Relaxed structures: I4/mcm Ba3SiO5(001) on Pm-3m LaAlO3(100)

1 cell of Ba3SiO5(001) on 4 of LaAlO3(100), with [010] along [010]; the film is strained by +4.1% and +4.1% in the plane and −3.3% along its normal. The learned potential PET-MAD placed the film on the substrate, for up to three pairs of terminations. DFT then relaxed up to 6 Å on each side of the interface, with the rest of the substrate held and the rest of the film rigid, and the same atoms of each slab alone.

The interface (20 Al, 24 Ba, 20 La, 100 O and 8 Si atoms), relaxed in r2SCAN+rVV10:
172
Lattice="7.5497 0 0 0 7.5497 0 0 0 53.76" pbc="T T F"
O 5.934 1.886 6.503
O 5.935 5.662 6.503
La 7.214 0.001 6.714
La 7.213 3.775 6.714
O 1.81 0 8.194
O 1.813 3.774 8.196
O 0.097 1.887 8.349
Al 5.506 1.888 8.346
O 0.097 5.66 8.348
Al 5.505 5.664 8.346
O 5.719 0 8.487
Al 1.943 1.887 8.532
O 5.716 3.775 8.486
Al 1.943 5.662 8.532
O 3.734 1.888 8.588
O 3.733 5.665 8.586
La 3.81 0.002 10.278
La 7.515 0.005 10.312
O 1.842 1.884 10.333
O 5.708 1.887 10.299
La 3.811 3.779 10.276
La 7.513 3.778 10.312
O 1.843 5.661 10.333
O 5.706 5.66 10.299
O 1.887 0 12.198
O 5.662 0 12.198
O 0 1.887 12.198
Al 1.887 1.887 12.198
O 3.775 1.887 12.198
Al 5.662 1.887 12.198
O 1.887 3.775 12.198
O 5.662 3.775 12.198
O 0 5.662 12.198
Al 1.887 5.662 12.198
O 3.775 5.662 12.198
Al 5.662 5.662 12.198
La 0 0 14.085
La 3.775 0 14.085
O 1.887 1.887 14.085
O 5.662 1.887 14.085
La 0 3.775 14.085
La 3.775 3.775 14.085
O 1.887 5.662 14.085
O 5.662 5.662 14.085
O 1.887 0 15.972
O 5.662 0 15.972
O 0 1.887 15.972
Al 1.887 1.887 15.972
O 3.775 1.887 15.972
Al 5.662 1.887 15.972
O 1.887 3.775 15.972
O 5.662 3.775 15.972
O 0 5.662 15.972
Al 1.887 5.662 15.972
O 3.775 5.662 15.972
Al 5.662 5.662 15.972
La 0 0 17.86
La 3.775 0 17.86
O 1.887 1.887 17.86
O 5.662 1.887 17.86
La 0 3.775 17.86
La 3.775 3.775 17.86
O 1.887 5.662 17.86
O 5.662 5.662 17.86
O 1.911 0.004 19.723
O 0.001 1.87 19.712
Al 1.871 1.881 19.744
O 5.678 3.771 19.719
O 3.771 5.644 19.728
Al 5.666 5.658 19.733
O 5.64 0.005 19.772
O 3.773 1.907 19.795
Al 5.679 1.893 19.757
O 1.871 3.775 19.788
O 0.004 5.683 19.763
Al 1.885 5.672 19.758
La 3.751 0.017 21.623
O 1.809 1.834 21.633
La 3.76 3.761 21.61
O 5.636 5.618 21.596
La 0.02 0.021 21.679
O 5.745 1.932 21.664
La 0.02 3.755 21.675
O 1.917 5.731 21.665
O 3.79 1.881 23.361
O 1.932 3.798 23.387
Al 5.681 5.667 23.368
Al 1.87 1.917 23.528
Al 5.669 1.874 23.59
O 7.538 1.902 23.59
Al 1.851 5.645 23.602
O 3.838 5.673 23.645
O 7.508 5.652 23.572
O 1.906 7.541 23.564
O 5.647 7.504 23.552
O 5.619 3.831 23.665
La 3.67 0.053 25.319
La 3.732 3.724 25.3
O 2.125 2.045 25.365
O 5.403 1.836 25.513
O 1.992 5.543 25.549
Ba 0.067 0.058 25.631
Ba 7.529 3.672 25.708
O 5.419 6.361 26.681
O 2.656 0.357 27.521
O 0.34 1.933 27.723
O 4.579 4.052 27.66
Si 5.445 5.403 28.026
Ba 5.216 1.467 28.267
Si 1.655 1.286 28.429
Ba 2.028 5.38 28.387
O 6.972 5.034 28.463
O 2.558 2.391 29.249
O 4.703 6.153 29.295
O 1.066 0.249 29.559
O 5.538 1.545 30.936
Ba 0.376 2.806 30.937
Ba 6.944 6.558 30.945
Ba 4.088 3.827 30.965
O 1.795 5.121 31.045
Ba 3.2 0.053 31.09
O 0.875 0.447 32.72
O 2.656 2.413 32.731
O 6.528 4.312 32.725
O 4.548 6.081 32.726
Si 1.764 1.425 33.698
Ba 5.541 1.424 33.718
Ba 1.768 5.195 33.678
Si 5.54 5.199 33.697
O 2.747 0.53 34.666
O 0.781 2.314 34.672
O 4.658 4.212 34.673
O 6.428 6.189 34.665
Ba 0.361 0.028 36.415
O 5.538 1.425 36.413
Ba 3.174 2.818 36.416
Ba 6.933 3.796 36.417
O 1.765 5.198 36.414
Ba 4.142 6.605 36.416
O 2.753 0.537 38.161
O 0.773 2.306 38.162
O 4.65 4.222 38.156
O 6.431 6.188 38.167
Si 1.765 1.424 39.133
Ba 5.543 1.42 39.115
Si 5.539 5.2 39.134
Ba 1.766 5.199 39.154
O 0.883 0.437 40.109
O 2.653 2.415 40.101
O 6.522 4.305 40.103
O 4.556 6.089 40.108
O 5.54 1.423 41.85
O 1.763 5.199 41.85
Ba 3.158 0.021 41.854
Ba 0.368 2.83 41.853
Ba 4.136 3.803 41.851
Ba 6.949 6.593 41.853
O 4.772 6.033 43.414
O 0.58 0.645 43.533
O 2.411 2.496 43.491
O 7.127 5.103 44.319
Ba 5.557 1.192 44.469
Si 1.663 1.423 44.498
Ba 2.169 5.061 44.458
Si 5.523 5.209 44.63
O 4.943 3.686 44.675
O 2.826 0.367 44.979
O 0.849 2.167 45.701
O 5.261 5.975 46.06
Ba 7.332 4.096 46.898
O 1.682 5.413 47.072
Ba 3.212 7.071 47.266

The strained slab of I4/mcm Ba3SiO5(001) alone (24 Ba, 40 O and 8 Si atoms), relaxed in r2SCAN+rVV10:
72
Lattice="7.5497 0 0 0 7.5497 0 0 0 35.84" pbc="T T F"
Ba 6.756 3.561 7.16
O 6.114 1.348 7.291
Ba 0.418 7.532 7.494
O 1.207 2.568 8.452
O 4.81 4.107 8.803
O 6.979 5.664 8.838
O 2.476 0.281 9.163
Ba 5.072 1.358 9.662
Si 1.647 1.589 9.705
Ba 2.242 5.014 9.718
Si 5.728 5.078 9.751
O 0.3 1.004 10.441
O 4.815 6.226 10.489
O 2.578 2.422 10.775
O 6.38 4.194 10.953
O 1.86 5.29 12.252
Ba 6.965 6.667 12.31
Ba 3.181 0.041 12.425
Ba 0.327 2.828 12.456
Ba 4.192 3.78 12.525
O 5.426 1.378 12.553
O 0.874 0.46 14.175
O 2.655 2.427 14.186
O 6.526 4.325 14.18
O 4.547 6.094 14.18
Ba 1.766 5.208 15.133
Si 1.763 1.439 15.153
Ba 5.539 1.437 15.173
Si 5.538 5.212 15.151
O 2.745 0.543 16.121
O 0.779 2.327 16.127
O 4.656 4.225 16.127
O 6.426 6.203 16.119
Ba 0.36 0.041 17.869
O 5.537 1.438 17.868
Ba 3.173 2.831 17.871
Ba 6.931 3.809 17.872
O 1.764 5.212 17.868
Ba 4.141 6.618 17.871
O 2.751 0.55 19.616
O 0.772 2.319 19.616
O 4.649 4.235 19.611
O 6.43 6.201 19.622
Si 1.764 1.438 20.587
Ba 5.541 1.434 20.569
Ba 1.765 5.212 20.609
Si 5.538 5.213 20.589
O 0.881 0.45 21.563
O 2.652 2.428 21.555
O 6.52 4.318 21.557
O 4.554 6.102 21.563
Ba 3.157 0.034 23.308
O 5.538 1.437 23.305
Ba 0.366 2.843 23.307
Ba 4.135 3.816 23.305
O 1.762 5.213 23.304
Ba 6.948 6.606 23.307
O 2.409 2.509 24.946
O 4.77 6.047 24.869
O 0.578 0.658 24.988
O 7.125 5.117 25.774
Ba 5.555 1.205 25.924
Ba 2.167 5.074 25.913
Si 1.662 1.437 25.952
O 4.941 3.7 26.129
Si 5.521 5.223 26.085
O 2.825 0.381 26.434
O 0.848 2.18 27.156
O 5.26 5.988 27.515
Ba 7.33 4.109 28.352
O 1.68 5.426 28.526
Ba 3.211 7.084 28.72

The interface (20 Al, 24 Ba, 20 La, 100 O and 8 Si atoms), relaxed in r2SCAN+rVV10:
172
Lattice="7.5497 0 0 0 7.5497 0 0 0 56" pbc="T T F"
O 5.663 3.775 7.256
La 3.934 3.773 8.55
La 7.397 3.777 8.548
O 1.887 1.883 8.562
O 1.878 5.673 8.562
O 5.656 1.515 8.71
O 5.662 6.032 8.712
La 3.807 -0.001 8.829
La 7.521 7.549 8.83
O 5.663 3.773 10.341
O 1.889 0 10.528
O 0 1.873 10.543
Al 1.887 1.929 10.493
O 3.774 1.874 10.546
Al 1.886 5.62 10.493
O 0 5.674 10.547
O 3.774 5.673 10.543
Al 5.662 1.863 10.572
O 1.887 3.775 10.627
Al 5.662 5.685 10.572
O 5.662 7.548 10.834
O 1.886 1.855 12.441
O 5.664 2.01 12.443
La 0.015 3.777 12.434
La 3.756 3.777 12.433
O 5.661 5.537 12.443
O 1.888 5.694 12.442
La 0.033 0.003 12.465
La 3.739 0.002 12.464
O 1.887 0 14.33
O 5.662 0 14.33
O 0 1.887 14.33
Al 1.887 1.887 14.33
O 3.775 1.887 14.33
Al 5.662 1.887 14.33
O 1.887 3.775 14.33
O 5.662 3.775 14.33
O 0 5.662 14.33
Al 1.887 5.662 14.33
O 3.775 5.662 14.33
Al 5.662 5.662 14.33
La 0 0 16.218
La 3.775 0 16.218
O 1.887 1.887 16.218
O 5.662 1.887 16.218
La 0 3.775 16.218
La 3.775 3.775 16.218
O 1.887 5.662 16.218
O 5.662 5.662 16.218
O 1.887 0 18.105
O 5.662 0 18.105
O 0 1.887 18.105
Al 1.887 1.887 18.105
O 3.775 1.887 18.105
Al 5.662 1.887 18.105
O 1.887 3.775 18.105
O 5.662 3.775 18.105
O 0 5.662 18.105
Al 1.887 5.662 18.105
O 3.775 5.662 18.105
Al 5.662 5.662 18.105
La 0 0 19.992
La 3.775 0 19.992
O 1.887 1.887 19.992
O 5.662 1.887 19.992
La 0 3.775 19.992
La 3.775 3.775 19.992
O 1.887 5.662 19.992
O 5.662 5.662 19.992
O 5.628 3.783 21.805
O 1.857 7.545 21.814
Al 1.888 1.869 21.856
O 3.79 1.852 21.868
Al 5.663 1.919 21.897
O 7.537 1.91 21.883
O 1.911 3.78 21.895
Al 5.667 5.639 21.907
O 7.538 5.642 21.886
Al 1.882 5.681 21.858
O 3.787 5.703 21.895
O 5.686 -0.001 22.042
O 1.915 1.813 23.695
La 3.741 3.789 23.721
O 1.892 5.725 23.731
La 0.009 0.002 23.797
O 5.658 2.144 23.848
La 0.026 3.777 23.809
La 3.767 7.544 23.835
O 5.671 5.422 23.917
O 5.654 0.026 25.499
O 0.043 1.879 25.496
Al 1.904 1.891 25.498
O 3.758 2.017 25.53
Al 1.86 5.66 25.526
O 1.873 3.787 25.588
Al 5.618 1.774 25.688
O 3.806 5.525 25.701
O 7.541 5.671 25.711
O 1.905 7.532 25.691
Al 5.669 5.865 25.882
O 5.723 2.278 27.359
Ba 3.671 3.698 27.594
Ba 0.004 0.376 27.671
O 5.657 5.659 27.755
O 2.216 1.561 28.406
Si 5.887 5.82 29.395
O 7.458 6.064 29.777
Ba 2.499 6.319 29.818
Ba 5.373 2.031 29.878
Si 1.901 2.166 29.88
O 5.033 7.119 29.882
O 2.361 3.719 30.026
O 0.336 1.994 30.282
O 5.278 4.594 30.287
O 2.778 1.311 30.999
Ba 7.465 4.321 31.994
O 2.159 5.929 32.377
Ba 0.666 0.666 32.538
Ba 3.555 3.55 32.483
O 5.814 2.083 32.571
Ba 4.49 7.312 32.565
O 2.972 1.116 34.169
O 1.204 3.096 34.169
O 4.889 4.993 34.164
O 6.855 6.774 34.175
Si 2.091 2.108 35.14
Ba 2.087 5.886 35.122
Si 5.867 5.882 35.142
Ba 5.865 2.109 35.162
O 1.103 1.226 36.116
O 3.081 2.996 36.108
O 6.756 4.899 36.116
O 4.972 6.865 36.11
Ba 3.497 0.71 37.86
O 5.866 2.106 37.857
Ba 0.687 3.501 37.861
Ba 4.47 4.479 37.858
O 2.09 5.883 37.858
Ba 7.259 7.292 37.86
O 1.114 1.218 39.6
O 3.08 2.999 39.611
O 6.747 4.891 39.605
O 4.979 6.87 39.605
Si 2.092 2.107 40.578
Ba 5.862 2.111 40.558
Ba 2.091 5.884 40.598
Si 5.866 5.883 40.576
O 1.197 3.09 41.546
O 6.856 6.771 41.545
O 2.981 1.124 41.552
O 4.878 5 41.552
Ba 0.695 0.704 43.294
O 5.865 2.108 43.294
Ba 3.484 3.517 43.296
Ba 7.271 4.485 43.296
O 2.091 5.881 43.293
Ba 4.462 7.276 43.297
O 2.925 1.34 44.858
O 6.937 6.528 44.935
O 5.087 4.697 44.977
O 1.995 3.695 45.763
Ba 5.633 2.125 45.913
Si 5.865 5.781 45.941
Ba 1.953 6.286 45.902
O 0.578 1.511 46.118
Si 2.101 2.091 46.074
O 4.809 6.944 46.423
O 6.608 4.967 47.145
O 2.866 1.829 47.504
Ba 0.987 3.9 48.342
O 2.305 5.8 48.516
Ba 3.963 7.33 48.709
